Relaxed surfaces of Ni2FeO4 (Fd-3m)

Miller indices refer to the conventional cell with roughly a = 8.2 Å. A slab's termination, or an adsorbate's site, needn't be the most stable one. Unless it was free, the lattice is the bulk crystal's, which may come from another functional.

A (100) slab with H2O added as an adsorbate (Fe4H2Ni8O17, net moment 8 μB), relaxed in r2SCAN with the first 14 atoms held:
31
Lattice="5.7925 0 0 0 5.7925 0 0 0 21.3786" pbc="T T F"
O 0.223 0 5.858
O 2.721 0 5.862
Ni 1.474 1.441 5.94
Ni 1.474 4.351 5.94
O 0.286 2.896 5.978
O 2.692 2.896 6.073
Fe 4.363 0 6.829
O 1.448 1.548 7.868
Ni 0 2.896 7.939
Ni 2.896 2.896 7.939
O 1.448 4.244 7.868
O 4.344 1.548 8.01
O 4.344 4.244 8.01
Fe 1.448 0 8.963
O 3.038 2.896 9.836
O 5.709 0 10.038
Ni 4.344 1.41 9.984
Ni 4.345 4.382 9.984
O 2.943 0 10.055
O 5.722 2.895 10.214
Fe 1.639 2.898 11.071
Ni 2.788 5.79 12.035
Ni 5.785 5.79 12.004
O 4.294 1.301 12.091
O 4.291 4.494 12.097
O 1.386 1.39 12.214
O 1.378 4.398 12.206
Fe 5.124 2.899 12.343
H 0.962 2.113 13.765
H 0.927 3.619 13.944
O 0.388 2.828 14.153

A (100) slab with NH3 added as an adsorbate (Fe4H3NNi8O16, net moment 8 μB), relaxed in r2SCAN with the first 14 atoms held:
32
Lattice="5.7925 0 0 0 5.7925 0 0 0 21.3786" pbc="T T F"
O 0.223 0 5.858
O 2.721 0 5.862
Ni 1.474 1.441 5.94
Ni 1.474 4.351 5.94
O 0.286 2.896 5.978
O 2.692 2.896 6.073
Fe 4.363 0 6.829
O 1.448 1.548 7.868
Ni 0 2.896 7.939
Ni 2.896 2.896 7.939
O 1.448 4.244 7.868
O 4.344 1.548 8.01
O 4.344 4.244 8.01
Fe 1.448 0 8.963
O 3.04 2.896 9.836
Ni 4.346 1.411 9.983
Ni 4.346 4.38 9.986
O 5.706 5.791 10.037
O 2.945 5.791 10.053
O 5.726 2.898 10.214
Fe 1.646 2.899 11.079
Ni 2.775 0.005 12.023
Ni 5.779 0.001 11.999
O 4.281 1.299 12.106
O 4.293 4.482 12.108
O 1.355 1.405 12.204
O 1.378 4.405 12.21
Fe 5.151 2.883 12.339
H 0.965 3.634 13.972
N 0.235 2.983 14.285
H 0.676 2.094 14.485
H 5.542 3.341 15.096
